Relaxed crystal structures

Cs2WCl6 (Fm-3m), relaxed in r2SCAN+rVV10:
{"group": "Fm-3m", "cell": {"a": 10.181}, "sites": [["Cs", "8c", 0.25, 0.25, 0.25], ["W", "4a", 0, 0, 0], ["Cl", "24e", 0.2346, 0, 0]]}

Cs2RuCl6 (Fm-3m), relaxed in r2SCAN+rVV10:
{"group": "Fm-3m", "cell": {"a": 10.119}, "sites": [["Cs", "8c", 0.25, 0.25, 0.25], ["Ru", "4a", 0, 0, 0], ["Cl", "24e", 0.2316, 0, 0]]}
